Relaxed point defects in NbO2 (I41/a)

Each is one defect in a periodic cell, named by the atoms that it adds and removes. Nearby atoms may have rearranged, and its site needn't be the most stable one. Unless it was free, the lattice is the bulk crystal's, which may come from another functional.

One Nb vacancy (Nb31O64, charge +1), loosely relaxed in r2SCAN:
95
Lattice="-6.864 -6.864 -2.9951 -6.864 6.864 -2.9951 0 0 -11.9804" pbc="T T T"
O -11.987 0.208 -16.354
O -7.322 -5.147 -15.093
O -9.972 1.727 -14.995
O -7.211 1.708 -15.037
O -10.65 -1.725 -14.942
O -6.682 5.177 -14.877
Nb -8.713 -1.729 -14.82
Nb -8.401 -5.286 -13.61
Nb -5.117 -1.667 -13.585
O -8.575 -0.159 -13.59
Nb -5.15 5.027 -13.578
O -5.095 0.308 -13.472
O -12.009 0.418 -13.468
O -5.109 3.061 -13.472
O -8.526 3.767 -13.532
O -5.12 -3.678 -13.392
O -8.604 -3.235 -13.408
Nb -12.027 -1.521 -13.29
Nb -8.531 1.842 -13.339
Nb -5.175 -5.169 -12.257
Nb -8.454 -1.66 -12.129
Nb -1.849 -1.703 -12.137
O -6.996 1.713 -12.057
O -7.194 -5.142 -12.026
O -3.047 1.739 -12.018
O -10.057 1.768 -12.033
O -6.496 5.122 -11.958
O -6.521 -1.691 -11.927
O -3.777 -1.742 -11.896
O -10.477 -1.594 -11.893
Nb -5.011 1.712 -11.797
Nb -8.457 5.104 -11.82
Nb -8.52 1.588 -10.655
O -5.16 -3.874 -10.606
O -8.619 -3.077 -10.558
O -12.012 0.418 -10.516
O -5.135 3.276 -10.475
Nb -8.635 -5.001 -10.39
O -8.562 -0.324 -10.398
O -1.705 -0.346 -10.422
O -5.127 0.179 -10.45
Nb -5.156 -1.86 -10.27
O -8.537 3.592 -10.347
O -7.113 -5.104 -9.07
Nb -5.019 1.728 -9.105
O -6.747 -1.827 -9.021
O -3.562 -1.83 -9.016
O -10.663 -1.699 -8.994
O -9.991 1.687 -9.037
O -7.112 1.701 -8.99
O -3.082 1.707 -9.041
Nb -5.152 -4.88 -8.882
O -6.695 5.267 -8.887
Nb -8.711 -1.74 -8.816
Nb -12.005 1.617 -8.776
Nb -8.568 1.871 -7.686
Nb -5.151 -1.714 -7.649
O -1.709 -0.174 -7.582
Nb -5.151 5.114 -7.588
O -8.572 -0.184 -7.467
O -12.011 0.261 -7.479
O -5.182 0.281 -7.507
O -5.205 3.142 -7.511
O -8.558 3.786 -7.455
O -8.623 -3.281 -7.376
O -5.157 -3.759 -7.257
Nb -12.007 -1.67 -7.27
O -7.167 -5.178 -6.067
Nb -8.44 -1.703 -6.143
Nb -1.845 -1.664 -6.136
O -9.841 1.712 -6.092
O -3.303 1.735 -6.111
O -6.518 -1.724 -5.952
O -3.771 -1.692 -5.956
O -7.258 1.713 -6.041
O -6.506 5.219 -5.987
O -10.471 -1.707 -5.888
Nb -5.304 1.672 -5.862
Nb -8.448 5.166 -5.816
Nb -8.594 -5.015 -4.734
Nb -1.785 1.599 -4.699
O -5.142 -3.79 -4.564
Nb -8.804 1.58 -4.573
O -5.157 3.217 -4.565
O -8.573 -3.095 -4.451
O -8.544 -0.351 -4.461
O -5.168 0.166 -4.532
O -8.524 3.609 -4.468
O -1.763 -0.31 -4.436
Nb -5.147 -1.874 -4.314
O -3.601 -1.746 -3.053
Nb -5.287 1.69 -3.125
O -6.664 -1.76 -2.987
O -3.204 1.715 -3.031
O -1.755 -0.155 -1.448

One Nb vacancy (Nb31O64, charge -1), loosely relaxed in r2SCAN:
95
Lattice="-6.864 -6.864 -2.9951 -6.864 6.864 -2.9951 0 0 -11.9804" pbc="T T T"
O -12.096 0.188 -16.446
O -10.634 -1.64 -14.989
O -10.169 1.704 -15.013
O -7.026 1.725 -14.957
O -7.384 -5.129 -14.911
O -6.701 5.086 -14.896
Nb -8.694 -1.665 -14.792
Nb -8.604 1.866 -13.709
Nb -5.16 -1.639 -13.614
Nb -5.137 5.023 -13.616
O -5.239 -3.658 -13.523
O -8.63 -3.225 -13.477
O -5.116 0.307 -13.474
O -12.008 0.43 -13.466
O -8.599 -0.13 -13.388
O -5.085 3.076 -13.447
O -8.563 3.781 -13.438
Nb -11.995 -1.528 -13.325
Nb -5.281 -5.148 -12.414
O -7.166 1.727 -12.19
Nb -1.85 -1.761 -12.141
Nb -8.447 -1.701 -12.134
O -7.259 -5.147 -12.027
O -3.784 -1.828 -11.973
O -3.116 1.721 -11.974
O -6.482 5.152 -11.986
O -6.514 -1.726 -11.939
O -10.471 -1.613 -11.892
O -9.87 1.804 -11.904
Nb -5.21 1.705 -11.768
Nb -8.436 5.134 -11.802
O -5.181 -3.891 -10.69
O -8.617 -3.076 -10.54
O -1.735 -0.367 -10.505
O -5.085 0.086 -10.479
O -11.973 0.37 -10.54
Nb -8.189 1.596 -10.501
O -5.132 3.33 -10.468
O -8.506 -0.302 -10.426
Nb -1.897 1.553 -10.407
O -8.484 3.608 -10.393
Nb -8.572 -4.998 -10.3
Nb -5.133 -1.896 -10.292
Nb -5.267 1.691 -9.178
O -7.017 -5.066 -8.956
Nb -4.935 -4.928 -9.016
O -6.722 -1.836 -9.027
O -3.535 -1.785 -9.028
O -10.652 -1.711 -9.009
Nb -11.915 1.605 -8.953
O -9.906 1.683 -9.022
O -3.168 1.733 -8.939
O -6.677 5.274 -8.912
Nb -8.706 -1.739 -8.818
O -7.212 1.709 -8.761
Nb -5.129 -1.731 -7.676
O -1.7 -0.141 -7.569
O -12.053 0.265 -7.586
Nb -5.146 5.053 -7.615
O -8.597 -0.191 -7.502
O -5.156 0.259 -7.517
O -5.186 3.119 -7.522
O -8.586 3.817 -7.51
O -8.624 -3.266 -7.38
Nb -8.816 1.888 -7.378
O -5.146 -3.757 -7.318
Nb -12.033 -1.636 -7.3
Nb -8.433 -1.704 -6.14
Nb -1.833 -1.653 -6.137
O -7.16 -5.164 -5.99
O -10.481 -1.694 -5.96
O -6.511 -1.722 -5.982
O -3.763 -1.692 -5.975
O -7.251 1.692 -6.025
O -3.27 1.733 -6.033
O -6.52 5.21 -6.035
O -9.927 1.719 -5.927
Nb -5.285 1.656 -5.88
Nb -8.454 5.17 -5.817
Nb -1.718 1.604 -4.678
O -5.114 -3.796 -4.626
O -5.182 3.232 -4.603
O -8.535 3.595 -4.576
Nb -8.395 -4.991 -4.484
O -8.626 -3.06 -4.469
O -8.579 -0.35 -4.529
O -5.15 0.162 -4.524
Nb -5.142 -1.921 -4.35
O -1.747 -0.312 -4.431
Nb -8.589 1.571 -4.33
Nb -5.006 1.714 -3.162
O -6.692 -1.693 -3.079
O -3.621 -1.736 -3.039
O -3.073 1.714 -2.945
O -1.773 -0.184 -1.466

One Nb vacancy (Nb31O64, charge -3), loosely relaxed in r2SCAN:
95
Lattice="-6.864 -6.864 -2.9951 -6.864 6.864 -2.9951 0 0 -11.9804" pbc="T T T"
O -12.035 0.151 -16.43
O -10.625 -1.701 -14.983
O -10.179 1.687 -15.047
O -7.061 1.708 -14.97
O -7.087 -5.098 -14.91
Nb -8.691 -1.706 -14.792
Nb -8.641 1.876 -13.727
Nb -5.144 -1.63 -13.615
Nb -5.133 5.013 -13.615
O -5.164 -3.62 -13.502
O -5.152 0.315 -13.473
O -12 0.424 -13.482
O -5.156 3.067 -13.452
O -8.565 3.791 -13.467
O -8.618 -3.236 -13.418
O -8.613 -0.141 -13.429
Nb -11.994 -1.529 -13.315
Nb -5.331 -5.151 -12.44
O -7.242 1.714 -12.182
Nb -8.441 -1.69 -12.136
Nb -1.843 -1.714 -12.141
O -7.225 -5.139 -11.97
O -3.769 -1.758 -11.957
O -3.281 1.752 -11.972
O -6.482 5.146 -11.98
O -6.509 -1.724 -11.943
O -10.466 -1.626 -11.898
O -9.895 1.798 -11.931
Nb -8.429 5.141 -11.804
Nb -5.298 1.702 -11.744
O -5.141 -3.888 -10.72
Nb -1.745 1.563 -10.62
O -8.609 -3.06 -10.529
O -1.711 -0.378 -10.457
O -5.135 0.092 -10.451
O -11.962 0.382 -10.527
Nb -8.245 1.588 -10.474
O -5.177 3.334 -10.472
Nb -8.613 -4.994 -10.357
O -8.523 -0.321 -10.427
O -8.498 3.607 -10.401
Nb -5.132 -1.896 -10.286
Nb -5.19 1.704 -9.147
O -7.026 -5.058 -8.971
Nb -4.963 -4.903 -9.028
O -6.728 -1.838 -9.021
O -3.534 -1.786 -9.024
O -10.643 -1.719 -9.007
O -9.929 1.681 -9.042
O -3.174 1.734 -8.959
O -6.674 5.288 -8.913
Nb -8.698 -1.739 -8.807
O -7.202 1.714 -8.747
Nb -5.118 -1.75 -7.679
O -1.689 -0.15 -7.557
O -11.928 0.257 -7.569
Nb -5.14 5.087 -7.611
O -8.578 -0.199 -7.473
O -5.174 0.239 -7.504
Nb -8.85 1.881 -7.469
O -5.197 3.152 -7.495
O -8.561 3.825 -7.496
O -8.628 -3.278 -7.386
O -5.075 -3.769 -7.309
Nb -12.007 -1.639 -7.296
Nb -8.416 -1.726 -6.133
Nb -1.831 -1.663 -6.139
O -3.297 1.731 -6.06
O -7.192 -5.174 -6.01
O -6.492 -1.751 -5.983
O -3.756 -1.677 -5.972
O -9.903 1.734 -5.953
O -7.255 1.704 -6.016
O -6.505 5.227 -6.013
Nb -5.287 -5.256 -5.923
O -10.463 -1.751 -5.945
Nb -5.312 1.655 -5.878
Nb -8.442 5.16 -5.819
Nb -1.74 1.598 -4.696
O -5.047 -3.784 -4.63
O -5.185 3.234 -4.599
O -8.567 -3.068 -4.485
O -8.582 -0.375 -4.513
O -5.169 0.155 -4.522
O -8.542 3.609 -4.528
O -1.743 -0.318 -4.44
Nb -8.604 1.553 -4.367
Nb -5.13 -1.916 -4.343
Nb -8.556 -5.013 -4.247
Nb -5.005 1.714 -3.157
O -6.681 -1.707 -3.06
O -3.604 -1.701 -3.042
O -3.105 1.71 -2.981
O -6.69 5.12 -2.93
O -1.707 -0.16 -1.532

One Nb vacancy (Nb31O64, charge -5), loosely relaxed in r2SCAN:
95
Lattice="-6.864 -6.864 -2.9951 -6.864 6.864 -2.9951 0 0 -11.9804" pbc="T T T"
O -12.04 0.151 -16.461
O -10.188 1.686 -15.05
O -10.628 -1.725 -14.997
O -7.069 1.703 -15.007
O -7.094 -5.123 -14.915
O -6.71 5.103 -14.893
Nb -8.683 -1.709 -14.792
Nb -8.642 1.872 -13.741
Nb -5.135 -1.654 -13.631
Nb -5.13 5.027 -13.618
O -5.168 -3.645 -13.495
O -5.186 0.338 -13.477
O -11.978 0.428 -13.499
O -5.186 3.038 -13.463
O -8.577 3.79 -13.463
O -8.631 -3.244 -13.401
O -8.603 -0.141 -13.438
Nb -11.964 -1.52 -13.314
Nb -5.343 -5.166 -12.436
O -7.252 1.716 -12.187
Nb -8.435 -1.69 -12.134
Nb -1.838 -1.705 -12.144
O -7.238 -5.143 -11.977
O -3.77 -1.742 -11.958
O -3.294 1.729 -11.984
O -6.471 5.14 -11.952
O -6.509 -1.705 -11.941
O -10.451 -1.606 -11.872
O -9.893 1.797 -11.945
Nb -8.423 5.148 -11.819
Nb -5.315 1.699 -11.749
O -5.15 -3.872 -10.742
Nb -12.007 -1.704 -10.601
Nb -1.758 1.58 -10.63
O -8.6 -3.066 -10.526
O -11.976 0.411 -10.509
Nb -8.271 1.59 -10.483
O -5.152 3.328 -10.465
Nb -8.621 -5.001 -10.357
O -1.715 -0.368 -10.447
O -8.522 -0.317 -10.419
O -5.126 0.101 -10.437
O -8.481 3.609 -10.404
Nb -5.13 -1.9 -10.274
Nb -5.196 1.71 -9.139
O -7.011 -5.063 -9.006
Nb -4.965 -4.861 -9.032
O -6.738 -1.817 -9.034
O -3.529 -1.77 -8.983
O -10.64 -1.716 -9.001
O -9.943 1.693 -9.041
O -3.179 1.724 -8.948
O -6.665 5.299 -8.947
Nb -8.702 -1.741 -8.805
O -7.196 1.713 -8.747
Nb -5.134 -1.785 -7.68
O -1.663 -0.149 -7.559
O -8.583 -0.19 -7.475
O -11.913 0.234 -7.542
O -5.184 0.233 -7.508
Nb -8.833 1.882 -7.482
O -5.19 3.184 -7.506
O -8.54 3.828 -7.511
O -8.597 -3.285 -7.399
O -5.08 -3.806 -7.312
Nb -12.017 -1.676 -7.279
Nb -8.43 -1.724 -6.14
Nb -1.834 -1.668 -6.147
O -7.194 -5.179 -5.999
O -6.501 -1.765 -5.968
O -3.754 -1.701 -5.98
O -9.901 1.745 -5.971
O -7.256 1.719 -6.011
O -3.288 1.725 -6.028
O -6.501 5.22 -5.999
O -10.449 -1.768 -5.94
Nb -5.312 1.663 -5.905
Nb -5.281 -5.234 -5.812
Nb -8.453 5.158 -5.82
Nb -1.705 1.591 -4.701
O -5.057 -3.775 -4.605
O -5.188 3.207 -4.592
O -8.575 -3.078 -4.495
O -8.573 -0.374 -4.507
O -1.717 -0.329 -4.455
O -5.189 0.179 -4.544
O -8.54 3.61 -4.524
Nb -8.62 1.559 -4.369
Nb -8.562 -5.011 -4.258
Nb -5.141 -1.854 -4.314
O -3.578 -1.718 -3.052
Nb -4.995 1.706 -3.126
O -6.706 -1.741 -3.049
O -3.085 1.698 -3.017
O -1.708 -0.157 -1.537

One Nb vacancy (Nb31O64, charge -2, atomic moments summing to 0.9 μB), loosely relaxed in r2SCAN:
95
Lattice="-6.864 -6.864 -2.9951 -6.864 6.864 -2.9951 0 0 -11.9804" pbc="T T T"
O -12.091 0.176 -16.443
O -10.629 -1.648 -14.989
O -10.173 1.703 -15.008
O -7.034 1.753 -14.963
O -7.39 -5.133 -14.899
Nb -8.683 -1.673 -14.794
Nb -8.611 1.876 -13.702
Nb -5.165 -1.633 -13.615
Nb -5.132 5.01 -13.621
O -5.248 -3.664 -13.542
O -8.641 -3.235 -13.488
O -5.122 0.308 -13.495
O -12.01 0.434 -13.453
O -8.599 -0.133 -13.409
O -5.089 3.067 -13.427
O -8.549 3.792 -13.438
Nb -11.993 -1.516 -13.335
Nb -5.266 -5.148 -12.428
O -7.177 1.703 -12.188
Nb -1.839 -1.759 -12.141
Nb -8.444 -1.7 -12.142
O -7.246 -5.15 -12.012
O -3.783 -1.828 -11.988
O -3.125 1.712 -11.956
O -6.479 5.162 -11.992
O -6.509 -1.729 -11.94
O -10.465 -1.621 -11.903
O -9.869 1.814 -11.92
Nb -5.223 1.704 -11.759
Nb -8.434 5.149 -11.799
O -5.179 -3.888 -10.718
O -8.609 -3.073 -10.543
O -1.736 -0.361 -10.525
O -5.092 0.089 -10.465
O -11.964 0.391 -10.537
Nb -8.218 1.594 -10.498
O -5.146 3.332 -10.459
O -8.513 -0.31 -10.441
Nb -1.871 1.558 -10.36
O -8.481 3.615 -10.408
Nb -8.583 -4.994 -10.283
Nb -5.128 -1.898 -10.294
Nb -5.284 1.693 -9.171
Nb -4.947 -4.879 -9.022
O -6.722 -1.826 -9.03
O -3.521 -1.764 -9.044
O -10.641 -1.702 -9.023
O -9.913 1.672 -9.024
O -7.016 -5.051 -8.943
Nb -11.994 1.57 -8.924
O -3.182 1.729 -8.929
O -6.674 5.276 -8.908
Nb -8.696 -1.733 -8.819
O -7.231 1.724 -8.759
Nb -5.115 -1.766 -7.688
O -1.684 -0.131 -7.553
Nb -5.136 5.07 -7.621
O -8.578 -0.187 -7.493
O -12.009 0.237 -7.548
O -5.159 0.252 -7.526
O -5.182 3.129 -7.521
O -8.582 3.824 -7.506
O -8.611 -3.26 -7.386
Nb -8.855 1.883 -7.406
O -5.1 -3.769 -7.315
Nb -12.009 -1.665 -7.302
Nb -8.426 -1.701 -6.144
Nb -1.824 -1.658 -6.141
O -7.192 -5.18 -5.95
O -6.496 -1.735 -5.988
O -3.757 -1.684 -5.977
O -7.26 1.696 -6.016
O -3.266 1.73 -5.992
O -6.51 5.226 -6.035
O -10.463 -1.707 -5.94
Nb -5.308 1.641 -5.905
O -9.931 1.714 -5.923
Nb -8.44 5.164 -5.826
Nb -1.715 1.603 -4.663
O -5.088 -3.801 -4.617
O -5.173 3.221 -4.643
O -8.549 3.597 -4.582
O -8.62 -3.055 -4.479
O -8.57 -0.349 -4.525
O -5.149 0.165 -4.515
Nb -8.456 -4.994 -4.437
Nb -5.131 -1.927 -4.36
O -1.747 -0.319 -4.436
Nb -8.596 1.572 -4.333
Nb -5.025 1.723 -3.173
O -6.687 -1.706 -3.1
O -3.622 -1.73 -3.027
O -3.083 1.733 -2.96
O -6.695 5.093 -2.923
O -1.784 -0.192 -1.481

One Nb vacancy (Nb31O64, charge -4, atomic moments summing to 0.9 μB), loosely relaxed in r2SCAN:
95
Lattice="-6.864 -6.864 -2.9951 -6.864 6.864 -2.9951 0 0 -11.9804" pbc="T T T"
O -12.036 0.151 -16.456
O -10.63 -1.707 -14.985
O -10.184 1.676 -15.048
O -7.064 1.697 -14.985
O -7.092 -5.102 -14.912
Nb -8.688 -1.708 -14.794
Nb -8.643 1.875 -13.734
Nb -5.137 -1.645 -13.622
Nb -5.131 5.021 -13.621
O -5.169 -3.635 -13.496
O -5.172 0.326 -13.47
O -12.003 0.427 -13.487
O -5.168 3.052 -13.465
O -8.563 3.79 -13.467
O -8.623 -3.238 -13.412
O -8.606 -0.142 -13.435
Nb -11.993 -1.523 -13.319
Nb -5.338 -5.163 -12.44
O -7.249 1.716 -12.182
Nb -8.437 -1.689 -12.138
Nb -1.837 -1.71 -12.142
O -7.232 -5.141 -11.973
O -3.767 -1.751 -11.958
O -3.288 1.749 -11.976
O -6.481 5.148 -11.98
O -6.511 -1.719 -11.94
O -10.465 -1.613 -11.899
O -9.894 1.797 -11.942
Nb -8.429 5.143 -11.806
Nb -5.307 1.702 -11.747
O -5.141 -3.88 -10.736
Nb -1.752 1.568 -10.625
O -8.611 -3.06 -10.529
O -1.71 -0.371 -10.453
O -11.972 0.406 -10.514
Nb -8.256 1.588 -10.474
O -5.18 3.336 -10.467
Nb -8.614 -4.994 -10.356
O -8.526 -0.32 -10.424
O -5.136 0.097 -10.444
O -8.495 3.606 -10.401
Nb -5.131 -1.9 -10.281
Nb -5.191 1.708 -9.146
O -7.021 -5.052 -8.983
Nb -4.962 -4.873 -9.033
O -6.732 -1.832 -9.02
O -3.526 -1.778 -9.025
O -10.64 -1.72 -9.004
O -9.932 1.681 -9.035
O -3.175 1.734 -8.956
O -6.674 5.293 -8.914
Nb -8.694 -1.741 -8.803
O -7.199 1.714 -8.747
Nb -5.114 -1.771 -7.68
O -1.683 -0.147 -7.555
O -11.919 0.246 -7.553
Nb -5.138 5.125 -7.609
O -8.579 -0.197 -7.472
O -5.174 0.234 -7.514
Nb -8.842 1.882 -7.471
O -5.194 3.173 -7.501
O -8.552 3.825 -7.5
O -8.621 -3.281 -7.387
O -5.054 -3.797 -7.313
Nb -12.003 -1.66 -7.288
Nb -8.416 -1.725 -6.133
Nb -1.829 -1.664 -6.142
O -7.197 -5.172 -6.006
O -6.491 -1.77 -5.984
O -3.752 -1.685 -5.97
O -9.903 1.74 -5.958
O -7.255 1.704 -6.017
O -3.294 1.733 -6.049
O -6.499 5.231 -6.008
Nb -5.289 -5.249 -5.861
O -10.452 -1.768 -5.944
Nb -5.311 1.657 -5.892
Nb -8.442 5.16 -5.819
Nb -1.726 1.597 -4.697
O -5.053 -3.778 -4.621
O -5.208 3.217 -4.588
O -8.569 -3.072 -4.488
O -8.574 -0.375 -4.512
O -5.187 0.16 -4.542
O -8.531 3.608 -4.527
O -1.734 -0.318 -4.445
Nb -8.611 1.559 -4.365
Nb -8.561 -5.012 -4.252
Nb -5.132 -1.885 -4.322
O -6.695 -1.719 -3.053
Nb -5.002 1.701 -3.145
O -3.586 -1.706 -3.042
O -3.098 1.701 -2.992
O -6.698 5.111 -2.927
O -1.7 -0.158 -1.533

One O vacancy (Nb32O63, charge +2), loosely relaxed in r2SCAN:
95
Lattice="-6.864 -6.864 -2.9951 -6.864 6.864 -2.9951 0 0 -11.9804" pbc="T T T"
O -11.73 0.24 -16.477
O -7.191 -5.133 -15.009
O -9.848 1.693 -15.045
O -10.615 -1.776 -14.922
O -6.677 5.23 -14.87
Nb -8.684 -1.722 -14.85
O -7.144 1.768 -14.658
Nb -5.058 -1.614 -13.602
Nb -5.11 4.989 -13.601
O -4.819 -3.745 -13.549
O -8.526 -0.194 -13.513
O -11.967 0.34 -13.512
O -5.145 0.293 -13.534
Nb -8.818 1.893 -13.476
O -8.563 3.809 -13.487
O -8.638 -3.26 -13.387
O -5.148 3.082 -13.438
Nb -12.021 -1.598 -13.292
Nb -1.821 -1.71 -12.17
Nb -5.296 -5.166 -12.132
Nb -8.409 -1.698 -12.148
O -7.214 -5.143 -12.008
O -6.464 -1.829 -12.012
O -10.468 -1.719 -11.956
O -7.295 1.669 -12.013
O -3.369 1.694 -12.046
O -6.473 5.28 -12.032
O -3.759 -1.721 -11.93
O -10.002 1.701 -11.934
Nb -5.365 1.685 -11.83
Nb -8.408 5.199 -11.841
O -8.575 -0.328 -10.551
Nb -1.857 1.612 -10.644
O -5.245 3.247 -10.559
O -8.536 3.607 -10.621
O -5.046 -3.819 -10.536
O -8.595 -3.042 -10.476
O -1.776 -0.315 -10.488
O -5.187 0.15 -10.536
O -12.031 0.169 -10.442
Nb -8.64 -4.962 -10.342
Nb -5.124 -1.879 -10.309
Nb -8.58 1.609 -10.33
Nb -5.05 1.7 -9.157
O -7.069 -5.112 -9.133
O -6.693 -1.676 -9.061
O -10.155 1.733 -9.074
O -10.63 -1.68 -9
O -3.6 -1.714 -9.006
O -7.04 1.69 -8.914
O -3.125 1.701 -8.943
O -6.698 5.059 -8.886
Nb -5.17 -5.159 -8.793
Nb -8.712 -1.596 -8.829
Nb -8.64 1.868 -7.769
Nb -5.146 -1.586 -7.641
Nb -5.129 4.967 -7.619
O -8.524 -3.186 -7.539
O -1.714 -0.16 -7.49
O -5.123 0.328 -7.461
O -11.89 0.366 -7.458
O -5.115 3.041 -7.456
O -5.188 -3.616 -7.414
O -8.659 3.759 -7.433
Nb -12 -1.622 -7.298
O -8.798 -0.082 -7.326
Nb -8.43 -1.68 -6.157
Nb -1.832 -1.74 -6.175
O -7.238 1.689 -6.168
Nb -5.343 -5.17 -6.128
O -3.771 -1.763 -5.978
O -6.491 5.193 -6.007
O -7.272 -5.125 -5.891
O -10.45 -1.741 -5.93
O -6.49 -1.701 -5.939
O -3.231 1.716 -5.948
Nb -5.273 1.687 -5.797
Nb -8.433 5.155 -5.838
O -8.588 -3.058 -4.561
O -1.656 -0.321 -4.559
Nb -1.701 1.6 -4.589
O -5.153 3.313 -4.602
O -8.553 3.542 -4.565
O -8.506 -0.298 -4.476
O -4.966 -3.874 -4.415
O -5.173 0.116 -4.45
Nb -8.061 1.606 -4.396
Nb -5.12 -1.874 -4.344
Nb -5.167 1.741 -3.181
O -3.574 -1.678 -3.101
O -3.145 1.762 -3.068
Nb -5.332 -5.201 -2.86
O -6.627 -1.938 -2.931
O -1.729 -0.152 -1.545
Nb -1.878 1.878 -1.387

One O vacancy (Nb32O63, charge +4), loosely relaxed in r2SCAN:
95
Lattice="-6.864 -6.864 -2.9951 -6.864 6.864 -2.9951 0 0 -11.9804" pbc="T T T"
Nb -11.936 -1.741 -16.677
O -11.913 0.2 -16.426
Nb -8.629 -2.044 -14.952
O -10.648 -1.821 -14.96
O -9.861 1.685 -14.989
O -7.203 1.624 -14.781
Nb -8.411 -4.988 -13.638
Nb -5.116 -1.555 -13.624
O -11.984 0.35 -13.512
O -5.144 3.109 -13.491
O -8.523 3.661 -13.483
O -5.002 -3.516 -13.413
Nb -11.978 -1.581 -13.406
O -8.65 -0.408 -13.441
O -5.109 0.389 -13.433
Nb -8.733 1.561 -13.336
O -8.704 -3.053 -13.232
Nb -5.096 -5.078 -12.179
Nb -8.424 5.179 -12.206
O -10.628 -1.691 -12.003
O -6.545 -1.682 -12.004
Nb -1.794 -1.708 -11.996
O -3.704 -1.636 -11.959
O -10.083 1.735 -11.958
O -7.233 1.698 -11.982
O -3.142 1.795 -11.953
O -6.413 5.13 -11.998
O -7.079 -5.103 -11.892
Nb -5.207 1.839 -11.937
Nb -8.451 -1.655 -11.754
O -5.145 0.294 -10.7
O -8.503 3.806 -10.684
O -12.117 0.184 -10.633
O -5.086 -3.721 -10.506
O -8.607 -3.175 -10.496
O -8.66 -0.206 -10.46
O -1.528 -0.187 -10.512
O -5.108 3.088 -10.418
Nb -5.069 -1.722 -10.337
Nb -8.664 1.855 -10.284
O -10.556 -1.672 -9.113
O -6.674 -1.688 -9.142
O -6.552 5.046 -9.084
O -7.307 -5.168 -8.958
Nb -5.096 1.478 -9.001
O -3.094 1.562 -9.016
O -7.062 1.654 -9.018
Nb -8.675 4.893 -8.99
Nb -5.34 -5.112 -8.902
O -3.52 -1.666 -8.94
O -10.256 1.742 -8.9
Nb -8.585 -1.713 -8.849
Nb -5.131 -1.596 -7.693
Nb -12.019 -1.55 -7.651
Nb -8.611 1.888 -7.701
Nb -1.709 1.584 -7.62
O -5.28 -3.623 -7.492
O -8.651 -3.255 -7.488
O -1.642 -0.385 -7.47
O -8.638 -0.148 -7.509
O -5.132 3.038 -7.547
O -12.181 0.402 -7.381
Nb -5.177 4.986 -7.421
O -5.11 0.359 -7.304
O -8.538 3.846 -7.304
Nb -5.331 -5.191 -6.191
Nb -8.447 -1.678 -6.211
O -7.18 1.739 -6.122
O -3.102 1.728 -6.086
O -6.651 5.196 -6.081
O -7.327 -5.192 -6.044
O -3.745 -1.868 -6.029
O -6.537 -1.712 -6.013
O -10.552 -1.624 -6.041
Nb -11.781 1.767 -5.885
O -9.872 1.764 -5.855
Nb -5.173 1.757 -5.753
O -8.718 -3.034 -4.683
O -1.785 -0.383 -4.554
O -5.444 -3.842 -4.455
O -8.526 -0.379 -4.46
O -5.169 0.108 -4.542
Nb -8.244 1.54 -4.474
Nb -5.184 -1.847 -4.385
Nb -2.019 1.543 -4.419
O -5.133 3.358 -4.388
O -8.477 3.632 -4.44
Nb -8.461 -4.977 -4.265
Nb -5.166 1.713 -3.163
O -3.635 -1.73 -3.105
O -6.537 5.156 -2.962
O -6.697 -1.73 -2.932
O -3.136 1.646 -2.82
Nb -1.729 -1.678 -2.705
O -1.597 -0.164 -1.407

One O vacancy (Nb32O63, charge +3, atomic moments summing to 0.9 μB), loosely relaxed in r2SCAN:
95
Lattice="-6.864 -6.864 -2.9951 -6.864 6.864 -2.9951 0 0 -11.9804" pbc="T T T"
O -11.786 0.32 -16.521
O -7.211 -5.126 -14.988
O -9.846 1.688 -15.045
O -10.619 -1.748 -14.938
Nb -8.678 -1.724 -14.85
O -6.661 5.27 -14.868
O -7.144 1.77 -14.662
Nb -5.068 -1.607 -13.612
Nb -5.11 4.985 -13.59
O -4.892 -3.8 -13.538
O -8.516 -0.195 -13.516
O -11.946 0.346 -13.512
O -5.172 0.286 -13.53
Nb -8.819 1.891 -13.47
O -8.542 3.807 -13.494
O -8.653 -3.26 -13.377
O -5.163 3.09 -13.447
Nb -12.023 -1.624 -13.291
Nb -1.812 -1.712 -12.166
Nb -8.404 -1.698 -12.145
O -3.385 1.689 -12.064
Nb -5.298 -5.167 -12.043
O -7.196 -5.145 -12.029
O -6.46 -1.843 -12.01
O -10.469 -1.711 -11.963
O -7.297 1.664 -12.016
O -6.466 5.306 -12.032
O -3.754 -1.733 -11.95
O -10.006 1.709 -11.93
Nb -5.373 1.686 -11.829
Nb -8.406 5.197 -11.842
O -8.569 -0.329 -10.552
Nb -1.888 1.613 -10.637
O -5.24 3.252 -10.567
O -8.522 3.606 -10.622
O -5.024 -3.824 -10.54
O -8.6 -3.05 -10.489
O -1.786 -0.31 -10.483
O -12.026 0.164 -10.456
O -5.184 0.15 -10.54
Nb -8.663 -4.968 -10.33
Nb -5.118 -1.854 -10.317
Nb -8.586 1.61 -10.331
O -7.078 -5.108 -9.152
O -6.686 -1.695 -9.068
O -10.158 1.72 -9.063
Nb -5.061 1.701 -9.149
O -10.629 -1.675 -8.995
O -3.596 -1.724 -9.014
O -7.042 1.693 -8.913
O -3.132 1.7 -8.932
O -6.691 5.073 -8.88
Nb -5.179 -5.16 -8.793
Nb -8.705 -1.599 -8.831
Nb -8.636 1.868 -7.765
Nb -5.14 -1.587 -7.644
Nb -5.121 4.963 -7.618
O -8.53 -3.191 -7.543
O -1.708 -0.157 -7.502
O -5.118 0.328 -7.461
O -5.106 3.038 -7.452
O -5.185 -3.614 -7.422
O -11.898 0.379 -7.428
O -8.65 3.76 -7.435
Nb -11.993 -1.643 -7.303
O -8.784 -0.087 -7.329
Nb -5.333 -5.171 -6.156
Nb -8.428 -1.684 -6.157
Nb -1.829 -1.74 -6.176
O -7.233 1.689 -6.167
O -3.766 -1.763 -5.979
O -6.481 5.198 -6.006
O -7.261 -5.13 -5.86
O -10.456 -1.698 -5.917
O -6.488 -1.705 -5.944
O -3.216 1.722 -5.925
Nb -5.269 1.684 -5.797
Nb -8.424 5.154 -5.84
O -8.606 -3.06 -4.566
O -1.662 -0.321 -4.557
Nb -1.67 1.6 -4.56
O -5.157 3.309 -4.594
O -8.547 3.545 -4.563
O -8.49 -0.301 -4.471
O -4.948 -3.881 -4.411
O -5.158 0.112 -4.45
Nb -8.058 1.604 -4.396
Nb -5.12 -1.85 -4.348
Nb -5.168 1.736 -3.181
O -3.576 -1.72 -3.078
O -3.143 1.753 -3.063
Nb -5.351 -5.18 -2.933
O -6.628 -1.975 -2.942
O -1.736 -0.158 -1.546
Nb -1.887 1.877 -1.386
